Relaxed structures from a DFT study of an adlayer of EtCp on Al/Ir-terminated IrAl(110)

They can include metastable forms and reference structures, such as a clean host or a free molecule. Learned potentials proposed many of the starting structures, and made any amorphous part.

A slab (Al56C49H63Ir56), relaxed in rev-vdW-DF2 with the first 56 atoms held:
224
Lattice="14.7277 0 0 -4.9092 12.1497 0 0 0 27.5" pbc="T T F"
Al 3.682 0 6
Al 11.046 0 6
Ir 1.227 0.868 6
Ir 8.591 0.868 6
Al 6.137 1.736 6
Al 13.5 1.736 6
Ir 3.682 2.603 6
Ir 11.046 2.603 6
Al 1.227 3.471 6
Al 8.591 3.471 6
Ir -1.227 4.339 6
Ir 6.137 4.339 6
Al 3.682 5.207 6
Al 11.046 5.207 6
Ir 1.227 6.075 6
Ir 8.591 6.075 6
Al -1.227 6.943 6
Al 6.137 6.943 6
Ir 3.682 7.811 6
Ir 11.046 7.811 6
Al 1.227 8.678 6
Al 8.591 8.678 6
Ir -1.227 9.546 6
Ir 6.137 9.546 6
Al -3.682 10.414 6
Al 3.682 10.414 6
Ir 1.227 11.282 6
Ir 8.591 11.282 6
Al 0 0 8.126
Al 7.364 0 8.126
Ir 4.909 0.868 8.126
Ir 12.273 0.868 8.126
Al 2.455 1.736 8.126
Al 9.819 1.736 8.126
Ir 0 2.603 8.126
Ir 7.364 2.603 8.126
Al 4.909 3.471 8.126
Al 12.273 3.471 8.126
Ir 2.455 4.339 8.126
Ir 9.819 4.339 8.126
Al 0 5.207 8.126
Al 7.364 5.207 8.126
Ir -2.455 6.075 8.126
Ir 4.909 6.075 8.126
Al 2.455 6.943 8.126
Al 9.819 6.943 8.126
Ir 0 7.811 8.126
Ir 7.364 7.811 8.126
Al -2.455 8.678 8.126
Al 4.909 8.678 8.126
Ir 2.455 9.546 8.126
Ir 9.819 9.546 8.126
Al 0 10.414 8.126
Al 7.364 10.414 8.126
Ir -2.455 11.282 8.126
Ir 4.909 11.282 8.126
Ir 1.217 0.877 10.223
Ir 8.596 0.873 10.232
Ir 3.678 2.613 10.213
Ir 11.047 2.605 10.203
Ir -1.221 4.341 10.235
Ir 6.126 4.342 10.243
Ir 1.223 6.082 10.211
Ir 8.584 6.082 10.2
Ir 3.685 7.803 10.229
Ir 11.04 7.813 10.238
Ir -1.231 9.55 10.2
Ir 6.129 9.555 10.213
Ir 1.226 11.291 10.205
Ir 8.6 11.277 10.232
Al 3.677 0.007 10.254
Al 6.149 1.749 10.295
Al 13.487 1.733 10.276
Al 1.221 3.471 10.293
Al 8.582 3.477 10.268
Al 3.665 5.21 10.281
Al 11.06 5.218 10.279
Al -1.235 6.948 10.276
Al 6.127 6.941 10.292
Al 1.225 8.686 10.28
Al 8.58 8.681 10.273
Al -3.679 10.418 10.296
Al 3.671 10.415 10.27
Al 6.132 12.146 10.287
Al 9.852 1.716 12.329
Ir 9.75 4.396 12.338
Al 0.028 5.19 12.339
Al 9.834 6.906 12.329
Al 4.936 8.66 12.328
Al 0.031 10.388 12.334
Al 7.286 0.067 12.375
Ir 4.822 0.896 12.361
Ir 12.247 0.941 12.392
Al 2.416 1.835 12.373
Ir -0.104 2.605 12.425
Ir 7.399 2.706 12.445
Al 4.926 3.442 12.353
Al 12.193 3.527 12.366
Ir 2.427 4.428 12.399
Al 7.334 5.306 12.373
Ir 4.794 6.101 12.435
Ir -2.435 6.158 12.445
Al 2.365 7.026 12.391
Ir -0.092 7.86 12.371
Ir 7.347 7.889 12.38
Al -2.488 8.779 12.372
Ir 2.437 9.634 12.377
Ir 9.73 9.575 12.429
Al 7.31 10.495 12.371
Ir 4.805 11.295 12.411
Ir -2.4 11.384 12.374
Al -4.864 12.127 12.357
C 8.747 2.535 14.233
C 4.526 4.804 14.248
C -1.096 6.046 14.238
C 9.389 8.179 14.203
C 4.569 9.999 14.215
C -0.386 1.312 14.254
H 10.144 7.384 14.347
H 9.21 1.544 14.378
C 9.595 3.751 14.447
H 5.313 4.051 14.434
H -0.555 5.095 14.382
H 5.383 9.273 14.374
C 4.555 0.252 14.491
H 0.406 0.574 14.47
C -0.367 7.324 14.517
C 3.161 9.577 14.498
C -1.477 11.397 14.485
C 12.924 0.938 14.562
C 3.108 4.428 14.563
C 7.979 7.866 14.572
H -1.226 10.334 14.587
C -0.188 2.677 14.704
C 4.736 6.153 14.737
C 9.703 9.499 14.709
C 4.73 11.344 14.722
H 0.662 12.025 14.662
H 10.626 3.557 14.761
C -2.427 6.16 14.796
H 3.02 8.543 14.821
C 7.474 2.775 14.866
H 0.796 3.078 14.938
H 2.961 3.397 14.901
H 7.792 6.835 14.892
H 0.669 7.239 14.864
H 10.727 9.775 14.949
H 7.862 12.059 14.903
H 11.687 5.294 15.038
H 5.722 6.553 14.958
H 5.703 11.765 14.966
H 6.793 1.968 15.131
C 4.129 1.283 15.403
C 8.823 4.562 15.389
C -1.254 8.032 15.448
C 2.655 10.587 15.442
C -2.462 11.913 15.387
C 12.466 1.984 15.501
C 13.383 3.005 15.528
C 2.655 5.459 15.521
C 3.547 11.627 15.527
C 3.594 6.46 15.584
C 7.616 8.903 15.56
C 8.601 9.863 15.59
H 4.733 2.146 15.686
C 7.61 3.979 15.679
C -2.423 7.343 15.658
H 0.561 10.238 15.708
H -3.374 11.394 15.677
H 0.54 5.281 15.887
H 9.224 5.458 15.865
C 2.882 0.977 15.955
H 10.368 1.706 15.956
H -0.957 8.917 16.007
H 5.534 8.59 16.093
H 8.348 0.355 16.165
H -1.412 3.896 16.151
H 3.558 7.311 16.262
C 1.472 10.33 16.319
H 8.63 10.719 16.265
C 1.487 5.292 16.446
H 10.297 7.666 16.432
C 11.335 1.8 16.472
H 5.841 4.962 16.492
C 6.516 8.732 16.572
H 1.173 1.963 16.831
C 6.687 4.334 16.816
C 11.332 7.539 16.791
H 1.612 9.324 16.758
H 1.554 4.286 16.892
H 11.487 0.819 16.963
H 5.996 0.202 17.058
C 2.209 1.688 17.093
H 11.036 3.87 17.111
H 6.704 7.771 17.088
H 6.156 10.805 17.141
H 6.227 3.397 17.181
H 1.232 7.337 17.169
H -3.029 9.655 17.191
H 2.751 2.626 17.299
H 11.319 6.595 17.372
C 1.256 11.337 17.446
C 11.228 2.879 17.549
C 1.385 6.324 17.567
C 6.404 9.843 17.612
H 7.854 5.979 17.665
C -3.051 8.695 17.728
C 7.401 5.027 17.98
H 0.374 11.064 18.044
H 12.153 2.942 18.141
H 2.128 11.369 18.116
H 10.397 2.656 18.234
H 0.529 6.097 18.22
H 2.295 6.334 18.186
H -2.062 8.553 18.191
H 7.343 9.965 18.173
H -3.295 12.052 18.209
H 5.606 9.615 18.334
C 2.182 0.832 18.368
H 8.208 4.396 18.381
H 10.932 8.777 18.533
H 3.201 0.552 18.675
H 6.695 5.248 18.794
H 1.708 1.378 19.197

A slab (Al56C49H63Ir56), relaxed in rev-vdW-DF2 with the first 56 atoms held:
224
Lattice="14.7277 0 0 -4.9092 12.1497 0 0 0 27.5" pbc="T T F"
Al 3.682 0 6
Al 11.046 0 6
Ir 1.227 0.868 6
Ir 8.591 0.868 6
Al 6.137 1.736 6
Al 13.5 1.736 6
Ir 3.682 2.603 6
Ir 11.046 2.603 6
Al 1.227 3.471 6
Al 8.591 3.471 6
Ir -1.227 4.339 6
Ir 6.137 4.339 6
Al 3.682 5.207 6
Al 11.046 5.207 6
Ir 1.227 6.075 6
Ir 8.591 6.075 6
Al -1.227 6.943 6
Al 6.137 6.943 6
Ir 3.682 7.811 6
Ir 11.046 7.811 6
Al 1.227 8.678 6
Al 8.591 8.678 6
Ir -1.227 9.546 6
Ir 6.137 9.546 6
Al -3.682 10.414 6
Al 3.682 10.414 6
Ir 1.227 11.282 6
Ir 8.591 11.282 6
Al 0 0 8.126
Al 7.364 0 8.126
Ir 4.909 0.868 8.126
Ir 12.273 0.868 8.126
Al 2.455 1.736 8.126
Al 9.819 1.736 8.126
Ir 0 2.603 8.126
Ir 7.364 2.603 8.126
Al 4.909 3.471 8.126
Al 12.273 3.471 8.126
Ir 2.455 4.339 8.126
Ir 9.819 4.339 8.126
Al 0 5.207 8.126
Al 7.364 5.207 8.126
Ir -2.455 6.075 8.126
Ir 4.909 6.075 8.126
Al 2.455 6.943 8.126
Al 9.819 6.943 8.126
Ir 0 7.811 8.126
Ir 7.364 7.811 8.126
Al -2.455 8.678 8.126
Al 4.909 8.678 8.126
Ir 2.455 9.546 8.126
Ir 9.819 9.546 8.126
Al 0 10.414 8.126
Al 7.364 10.414 8.126
Ir -2.455 11.282 8.126
Ir 4.909 11.282 8.126
Ir 1.226 0.87 10.207
Ir 8.586 0.878 10.202
Ir 3.685 2.605 10.235
Ir 11.041 2.609 10.236
Ir 6.132 4.342 10.203
Ir -1.233 4.351 10.203
Ir 1.216 6.083 10.246
Ir 8.592 6.078 10.236
Ir 3.669 7.826 10.211
Ir 11.041 7.818 10.207
Ir -1.216 9.534 10.236
Ir 6.14 9.54 10.225
Ir 1.228 11.274 10.243
Ir 8.587 11.298 10.21
Al 11.068 0.023 10.275
Al 6.127 1.729 10.286
Al 13.497 1.745 10.271
Al 1.241 3.483 10.282
Al 8.574 3.472 10.271
Al 3.668 5.209 10.266
Al 11.034 5.207 10.284
Al -1.243 6.947 10.276
Al 6.145 6.949 10.277
Al 1.232 8.681 10.315
Al 8.583 8.683 10.27
Al -3.681 10.418 10.279
Al 3.678 10.421 10.267
Al -1.24 12.143 10.274
Al 9.841 1.715 12.342
Ir -0.064 2.665 12.347
Al 4.934 3.444 12.339
Al 0.014 5.174 12.341
Ir 4.835 6.099 12.339
Al 9.835 6.928 12.337
Al 4.929 8.631 12.325
Ir 4.874 11.362 12.326
Al -4.881 12.114 12.341
Al 7.349 0.097 12.372
Ir 4.81 0.862 12.411
Ir 12.325 0.975 12.449
Al 2.376 1.786 12.375
Ir 7.33 2.673 12.387
Al 12.246 3.569 12.369
Ir 9.714 4.343 12.417
Ir 2.481 4.421 12.447
Al 7.277 5.26 12.374
Ir 12.225 6.154 12.382
Al 2.419 7.026 12.381
Ir -0.117 7.831 12.447
Ir 7.36 7.888 12.446
Al -2.549 8.756 12.394
Ir 9.723 9.575 12.363
Al 0.03 10.386 12.354
Al 7.319 10.498 12.361
Ir -2.478 11.356 12.383
Ir 2.521 9.64 12.464
C 9.38 3.035 14.244
C -0.475 6.454 14.23
C 8.699 7.799 14.245
C 4.017 9.582 14.233
C -0.334 11.739 14.245
C 13.657 0.832 14.263
C 3.79 4.319 14.256
H 10.145 2.263 14.433
H 4.315 3.364 14.421
H 0.305 5.692 14.404
H 9.261 6.86 14.385
H 4.552 8.628 14.396
H 9.229 12.002 14.422
C -0.236 2.058 14.468
C 4.557 5.584 14.483
C -1.889 6.09 14.547
C 9.398 9.092 14.524
C 4.766 10.847 14.456
H 0.489 11.041 14.468
C -1.739 11.293 14.513
C 7.955 2.705 14.564
C 4.676 0.964 14.699
C 9.629 4.395 14.687
C -0.251 7.793 14.733
H 0.799 1.883 14.776
C 2.475 4.494 14.828
H 5.586 5.448 14.83
C 7.356 7.883 14.776
C 2.712 9.738 14.825
H -1.871 10.261 14.844
H 5.81 10.734 14.759
C 12.369 1.075 14.866
H 5.631 1.422 14.948
H 7.769 1.688 14.921
H 10.624 4.749 14.944
H 12.68 5.056 14.868
H 10.427 9.023 14.896
H 6.762 7.005 15.019
H 0.737 8.136 15.01
H 11.677 0.277 15.129
H 1.823 3.661 15.087
H 2.145 8.873 15.151
C 2.618 0.164 15.415
C -1.023 2.874 15.391
C 3.71 6.352 15.405
C 8.466 9.798 15.418
C 3.921 11.614 15.371
C 3.473 1.238 15.474
C 7.519 3.791 15.464
C 8.472 4.776 15.486
C -2.33 7.114 15.517
C -1.388 8.11 15.581
C 7.312 9.08 15.612
C 2.738 10.958 15.624
C 12.484 2.296 15.658
C 2.524 5.702 15.654
H 9.156 0.391 15.85
H -0.647 3.782 15.867
H 10.293 6.895 15.916
H 4.039 7.259 15.914
H -4.012 11.182 15.943
H 5.512 3.209 16.036
H 8.694 10.72 15.955
H 3.32 2.134 16.079
H 8.415 5.675 16.102
H -1.411 8.958 16.264
C -3.431 12.025 16.346
H 0.786 0.727 16.45
H 5.285 9.198 16.39
H 10.513 2.746 16.467
C 6.403 3.689 16.464
H 0.535 6.08 16.454
C 11.248 6.927 16.46
H 6.225 0.115 16.617
H 0.894 10.561 16.643
C 6.329 9.281 16.732
C 1.748 11.257 16.719
C 11.564 2.669 16.787
H 6.089 4.694 16.791
C 1.573 5.946 16.797
H 11.346 5.92 16.909
H 6.438 10.303 17.136
H 11.845 3.667 17.164
H 1.931 8.07 17.166
H 10.959 8.971 17.167
H 7.236 1.897 17.412
H 1.556 5.014 17.397
H 6.42 7.23 17.494
H 11.338 0.648 17.599
C 11.141 7.966 17.573
C 6.859 2.89 17.698
C 1.949 7.113 17.707
H -2.179 10.832 17.694
C -2.902 11.66 17.744
C 11.648 1.65 17.936
C 6.555 8.26 17.86
H 2.959 6.986 18.126
C 2.385 11.126 18.111
H 2.52 0.371 18.198
H 7.674 3.417 18.217
H 10.303 7.726 18.244
H -2.667 8.004 18.177
H 3.213 11.841 18.232
H 12.677 1.572 18.318
H 7.575 8.342 18.264
H 2.797 10.116 18.263
H 6.028 2.747 18.405
H -3.726 11.356 18.409
H 1.24 7.193 18.545
H 5.84 8.421 18.681
H 10.989 1.942 18.768
H 1.646 11.321 18.903

A slab (Al56C56H72Ir56), relaxed in rev-vdW-DF2 with the first 56 atoms held:
240
Lattice="14.7277 0 0 -4.9092 12.1497 0 0 0 27.5" pbc="T T F"
Al 3.682 0 6
Al 11.046 0 6
Ir 1.227 0.868 6
Ir 8.591 0.868 6
Al 6.137 1.736 6
Al 13.5 1.736 6
Ir 3.682 2.603 6
Ir 11.046 2.603 6
Al 1.227 3.471 6
Al 8.591 3.471 6
Ir -1.227 4.339 6
Ir 6.137 4.339 6
Al 3.682 5.207 6
Al 11.046 5.207 6
Ir 1.227 6.075 6
Ir 8.591 6.075 6
Al -1.227 6.943 6
Al 6.137 6.943 6
Ir 3.682 7.811 6
Ir 11.046 7.811 6
Al 1.227 8.678 6
Al 8.591 8.678 6
Ir -1.227 9.546 6
Ir 6.137 9.546 6
Al -3.682 10.414 6
Al 3.682 10.414 6
Ir 1.227 11.282 6
Ir 8.591 11.282 6
Al 0 0 8.126
Al 7.364 0 8.126
Ir 4.909 0.868 8.126
Ir 12.273 0.868 8.126
Al 2.455 1.736 8.126
Al 9.819 1.736 8.126
Ir 0 2.603 8.126
Ir 7.364 2.603 8.126
Al 4.909 3.471 8.126
Al 12.273 3.471 8.126
Ir 2.455 4.339 8.126
Ir 9.819 4.339 8.126
Al 0 5.207 8.126
Al 7.364 5.207 8.126
Ir -2.455 6.075 8.126
Ir 4.909 6.075 8.126
Al 2.455 6.943 8.126
Al 9.819 6.943 8.126
Ir 0 7.811 8.126
Ir 7.364 7.811 8.126
Al -2.455 8.678 8.126
Al 4.909 8.678 8.126
Ir 2.455 9.546 8.126
Ir 9.819 9.546 8.126
Al 0 10.414 8.126
Al 7.364 10.414 8.126
Ir -2.455 11.282 8.126
Ir 4.909 11.282 8.126
Ir 1.243 0.857 10.206
Ir 8.588 0.876 10.213
Ir 3.707 2.58 10.195
Ir 11.038 2.602 10.193
Al 1.232 3.462 10.246
Ir -1.222 4.337 10.207
Ir 1.208 6.104 10.197
Ir 8.583 6.084 10.23
Ir 3.685 7.798 10.195
Ir 11.068 7.775 10.222
Ir -1.237 9.559 10.226
Ir 6.129 9.555 10.207
Ir 1.205 11.315 10.192
Ir 8.59 11.278 10.188
Al 3.673 0.001 10.32
Al 13.513 1.723 10.256
Al 6.14 1.756 10.287
Al 8.571 3.474 10.282
Ir 6.14 4.354 10.253
Al 3.685 5.207 10.27
Al 11.031 5.201 10.274
Al -1.218 6.946 10.313
Al 6.133 6.937 10.34
Al 1.219 8.69 10.252
Al 8.591 8.664 10.273
Al -3.682 10.401 10.274
Al 3.68 10.414 10.259
Al 6.134 12.143 10.289
Ir 2.433 4.295 12.229
Ir 2.431 9.546 12.242
Ir 12.306 0.86 12.287
Al 12.327 3.409 12.308
Ir 9.795 4.354 12.338
Al 4.899 8.659 12.349
Ir 9.813 9.527 12.271
Al 2.499 12.106 12.334
Ir 4.943 0.948 12.383
Al 2.485 1.724 12.425
Al 9.85 1.715 12.371
Ir 0.002 2.567 12.356
Ir 7.341 2.637 12.42
Al 0.023 5.193 12.391
Ir 4.817 6.027 12.418
Ir 12.242 6.047 12.383
Al 2.429 6.933 12.395
Ir 0.058 7.831 12.409
Ir 7.398 7.821 12.416
Al -2.467 8.651 12.402
Al 0.003 10.443 12.392
Al 7.37 10.412 12.39
Ir -2.483 11.241 12.428
Ir 4.896 11.233 12.395
Al -4.879 12.116 12.37
Al 4.88 3.5 12.483
Al 7.333 5.236 12.499
Al 9.782 6.944 12.53
C 7.062 1.266 14.158
C 11.851 4.541 14.185
H 7.714 0.385 14.337
H 2.621 6.304 14.307
H 12.572 3.725 14.37
C 3.74 6.477 14.391
C 5.628 1.085 14.508
C 0.038 2.069 14.537
C 10.421 4.321 14.459
H 5.888 8.424 14.54
C 6.997 8.389 14.514
H 0.955 1.47 14.649
C 12.204 5.869 14.595
C -0.052 8.042 14.605
C 4.681 11.335 14.635
C -2.695 11.429 14.637
C 7.516 2.514 14.721
H -1.156 8.049 14.65
H 3.616 8.725 14.672
H 5.301 10.422 14.721
H -1.903 10.65 14.721
H 13.356 0.297 14.775
H 7.348 10.652 14.803
H 5.363 0.103 14.915
H 11.21 0.728 14.919
H 3.486 1.111 14.907
H 8.561 2.705 14.929
H 10.186 3.347 14.901
H -1.528 6.109 14.948
C 13.557 1.345 14.999
C 3.907 7.768 15.106
H -3.15 8.463 15.136
H 0.155 10.259 15.146
C 9.999 5.534 15.172
H 0.298 5.858 15.165
C 7.506 9.632 15.158
C 10.289 0.302 15.298
C 2.738 0.471 15.34
H 4.008 4.397 15.267
H 7.036 6.313 15.336
C 11.036 6.433 15.259
C 5.366 2.189 15.449
C 0.072 3.271 15.377
H 0.907 3.972 15.365
C 4.092 5.468 15.425
C 0.438 6.906 15.421
C 0.393 9.222 15.394
H 10.352 10.078 15.368
H 2.776 10.304 15.383
H 8.99 5.692 15.534
C 7.349 7.342 15.49
C 3.504 11.101 15.521
C 6.476 2.965 15.632
C -3.754 10.944 15.561
C 11.129 7.777 15.881
C 12.947 2.088 15.986
H 4.457 2.296 16.041
H 10.13 8.174 16.085
C -1.017 3.281 16.234
C 4.315 7.551 16.395
C 8.025 9.323 16.377
C 9.644 0.625 16.46
H 12.053 1.815 16.544
H 6.806 4.938 16.452
C 2.179 0.563 16.58
C 4.427 6.118 16.578
C 0.998 7.35 16.587
C 7.944 7.888 16.597
C 0.98 8.803 16.553
C 3.585 11.914 16.631
C -3.687 11.64 16.746
C 6.705 3.896 16.782
H -1.7 7.49 16.932
H 8.866 3.622 17.066
H 12.234 4.549 17.092
H -0.868 5.226 17.118
C -2.727 7.819 17.144
H 4.37 9.572 17.057
H 8.401 10.039 17.103
H 0.78 11.563 17.108
H 9.953 1.382 17.184
H 2.416 1.309 17.343
C -1.43 4.294 17.259
H 5.808 3.866 17.421
C 4.674 8.583 17.423
H 1.34 9.444 17.356
H 1.245 5.449 17.527
H 4.701 5.644 17.519
H 5.773 8.619 17.473
H -2.672 8.847 17.532
H 6.056 1.061 17.626
C 7.928 3.521 17.632
H 8.804 6.198 17.6
H 13.337 0.002 17.838
C 1.391 6.515 17.768
C 8.45 7.212 17.843
C 6.22 0.004 17.868
H 11.589 7.165 17.929
C 2.805 11.815 17.919
H 7.86 2.485 17.99
H 2.463 6.625 17.972
H 10.095 10.254 18.081
C -4.299 11.302 18.078
H 9.336 7.763 18.204
H 2.916 10.788 18.308
C 14.198 0.075 18.519
H -0.202 1.123 18.515
H 7.995 4.179 18.51
H 8.202 0.311 18.668
C -1.268 3.802 18.703
H 6.557 6.542 18.705
C 4.136 8.367 18.842
H -3.494 11.356 18.834
H 0.838 11.945 18.841
H 12.887 2.878 18.876
H -0.212 3.589 18.931
H -0.475 6.759 18.895
H 3.047 8.5 18.896
C 0.608 6.887 19.036
C 7.442 7.125 18.995
H 4.368 7.363 19.23
H 0.778 7.939 19.312
H 7.098 8.123 19.306
H -1.624 4.56 19.416
H 4.592 9.095 19.529
H 8.95 11.973 19.536
H 0.92 6.262 19.886
H 7.9 6.64 19.87

A slab (Al56C56H72Ir56), relaxed in rev-vdW-DF2 with the first 56 atoms held:
240
Lattice="14.7277 0 0 -4.9092 12.1497 0 0 0 27.5" pbc="T T F"
Al 3.682 0 6
Al 11.046 0 6
Ir 1.227 0.868 6
Ir 8.591 0.868 6
Al 6.137 1.736 6
Al 13.5 1.736 6
Ir 3.682 2.603 6
Ir 11.046 2.603 6
Al 1.227 3.471 6
Al 8.591 3.471 6
Ir -1.227 4.339 6
Ir 6.137 4.339 6
Al 3.682 5.207 6
Al 11.046 5.207 6
Ir 1.227 6.075 6
Ir 8.591 6.075 6
Al -1.227 6.943 6
Al 6.137 6.943 6
Ir 3.682 7.811 6
Ir 11.046 7.811 6
Al 1.227 8.678 6
Al 8.591 8.678 6
Ir -1.227 9.546 6
Ir 6.137 9.546 6
Al -3.682 10.414 6
Al 3.682 10.414 6
Ir 1.227 11.282 6
Ir 8.591 11.282 6
Al 0 0 8.126
Al 7.364 0 8.126
Ir 4.909 0.868 8.126
Ir 12.273 0.868 8.126
Al 2.455 1.736 8.126
Al 9.819 1.736 8.126
Ir 0 2.603 8.126
Ir 7.364 2.603 8.126
Al 4.909 3.471 8.126
Al 12.273 3.471 8.126
Ir 2.455 4.339 8.126
Ir 9.819 4.339 8.126
Al 0 5.207 8.126
Al 7.364 5.207 8.126
Ir -2.455 6.075 8.126
Ir 4.909 6.075 8.126
Al 2.455 6.943 8.126
Al 9.819 6.943 8.126
Ir 0 7.811 8.126
Ir 7.364 7.811 8.126
Al -2.455 8.678 8.126
Al 4.909 8.678 8.126
Ir 2.455 9.546 8.126
Ir 9.819 9.546 8.126
Al 0 10.414 8.126
Al 7.364 10.414 8.126
Ir -2.455 11.282 8.126
Ir 4.909 11.282 8.126
Ir 1.234 0.873 10.215
Ir 8.596 0.868 10.198
Al 13.505 1.734 10.248
Ir 3.685 2.603 10.243
Ir 11.039 2.616 10.204
Ir -1.222 4.346 10.206
Ir 6.139 4.325 10.201
Ir 1.211 6.088 10.221
Ir 8.593 6.072 10.231
Ir 3.677 7.8 10.188
Ir 11.066 7.785 10.207
Ir -1.247 9.563 10.214
Ir 6.122 9.554 10.204
Ir 1.217 11.303 10.195
Ir 8.6 11.277 10.177
Al 3.675 0.011 10.316
Al 11.045 -0.001 10.276
Al 6.129 1.744 10.273
Al 1.245 3.486 10.325
Al 8.596 3.485 10.259
Al 3.676 5.197 10.294
Al 11.053 5.223 10.285
Al 6.146 6.938 10.285
Al -1.225 6.952 10.328
Al 1.214 8.676 10.265
Al 8.592 8.658 10.277
Al -3.683 10.41 10.262
Al 3.682 10.406 10.265
Ir 12.302 0.868 12.264
Ir 7.35 2.644 12.305
Ir 4.909 6.08 12.287
Ir 2.448 9.526 12.263
Ir 9.823 9.551 12.258
Al -0.019 10.415 12.314
Al 7.383 10.408 12.326
Al 2.525 12.086 12.324
Ir 4.973 0.88 12.415
Al 2.475 1.739 12.413
Al 9.812 1.703 12.386
Ir -0.073 2.613 12.359
Al 12.277 3.445 12.351
Ir 2.5 4.317 12.44
Ir 9.829 4.349 12.366
Al -0.031 5.214 12.401
Al 7.356 5.222 12.449
Ir 12.193 6.077 12.423
Al 2.467 6.925 12.408
Ir 0.066 7.807 12.418
Ir 7.398 7.782 12.396
Al -2.465 8.646 12.405
Al 4.898 8.675 12.375
Ir -2.496 11.263 12.416
Ir 4.937 11.267 12.395
Al -4.902 12.142 12.379
Al 4.901 3.503 12.549
Al 9.779 6.976 12.573
C 6.543 0.886 14.22
C 10.992 4.2 14.27
H 6.146 9.192 14.313
C 7.199 2.191 14.433
H 2.222 12.125 14.446
C -0.107 2.103 14.511
H 11.419 3.227 14.55
H 2.548 7.276 14.538
C 6.969 8.445 14.451
H 0.977 2.056 14.639
C 9.612 4.525 14.564
C 2.089 5.011 14.565
H 1 5.201 14.559
C 11.811 5.421 14.55
C -0.138 8.413 14.568
H -1.11 8.946 14.576
C -2.557 11.331 14.622
C 5.101 11.457 14.619
H 9.543 11.975 14.61
C 5.178 0.983 14.663
H 1.21 10.271 14.743
H -1.53 10.916 14.681
C 13.975 0.797 14.794
H 11.053 1.308 14.77
H 8.217 2.128 14.814
H 8.89 3.769 14.844
H 6.03 10.883 14.782
C 2.775 6.279 14.938
H 8.666 9.935 14.877
H -1.954 5.199 15.009
H 4.649 0.119 15.056
C 10.232 0.688 15.112
H 2.856 1.353 15.06
C 6.229 2.992 15.191
H 7.071 4.966 15.161
C 9.612 5.827 15.22
H 5.499 6.891 15.169
C 0.906 9.308 15.157
H -3.557 9.402 15.217
C 5.059 2.289 15.302
C 10.894 6.301 15.313
C 7.974 9.189 15.268
C 2.36 0.447 15.392
C 6.323 7.544 15.441
H 3.597 9.951 15.406
C -0.74 3.011 15.46
H -0.935 6.51 15.497
C -3.354 10.429 15.489
C 4.008 10.957 15.485
H -0.437 4.046 15.607
C -0.226 7.324 15.562
C 2.395 4.131 15.714
H 8.736 6.3 15.665
C 13.069 0.958 15.828
H 4.171 2.656 15.802
H 1.976 3.138 15.85
C 6.538 4.291 15.853
H -2.57 7.913 16.025
H 5.601 4.809 16.093
C 3.406 6.127 16.138
C 9.403 0.93 16.169
C 13.062 2.336 16.238
H 12.505 0.154 16.297
C 11.273 7.335 16.316
C 1.333 8.782 16.345
H 10.426 8.025 16.423
C 3.642 11.93 16.389
C 1.746 0.263 16.592
C 3.153 4.8 16.645
C 0.603 7.564 16.623
C 7.838 8.818 16.572
H 3.912 6.919 16.688
C 6.804 7.808 16.695
C -3.623 11.042 16.687
H 9.366 1.839 16.77
H 11.242 3.247 16.913
H 8.331 3.603 16.916
H 2.099 9.195 17.001
C 7.375 4.101 17.129
H 1.811 11.173 17.235
C 12.222 2.936 17.328
H 6.938 0.764 17.358
H 1.618 1.01 17.372
H 8.381 9.228 17.421
C 2.563 11.947 17.434
H 7.607 5.067 17.596
H -2.304 6.028 17.647
H 12.702 3.869 17.665
C 11.542 6.684 17.683
H 10.309 9.419 17.849
H 3.294 2.202 17.927
H 6.834 3.478 17.859
H 0.087 5.892 17.851
H 5.718 6.409 17.914
C 0.686 6.816 17.917
H 4.698 4.249 18.021
C 3.598 4.357 18.009
H 10.68 6.079 18.004
C 6.291 7.341 18.026
C -4.082 10.454 17.992
H 1.725 6.498 18.097
H 4.548 8.655 18.059
H 8.654 11.347 18.123
H 11.47 1.091 18.23
H -2.998 7.457 18.444
C 11.982 2.018 18.529
H 1.868 3.119 18.477
C 2.968 3.067 18.521
H -3.194 10.384 18.649
H 3.39 5.18 18.718
H 7.141 7.109 18.694
C 5.412 8.409 18.697
C 9.572 11.266 18.721
H 0.099 0.14 18.929
H 5.975 9.342 18.851
C 3.111 11.794 18.86
H 12.931 1.739 19.009
H -0.807 8.022 18.967
H 3.611 10.822 18.986
H 8.76 0.428 19.087
C 0.224 7.669 19.108
H 0.865 8.556 19.226
H 11.353 2.519 19.28
H 3.26 2.879 19.565
H 2.303 11.865 19.603
H 5.039 8.067 19.674
H 9.314 10.8 19.685
H 0.268 7.094 20.046
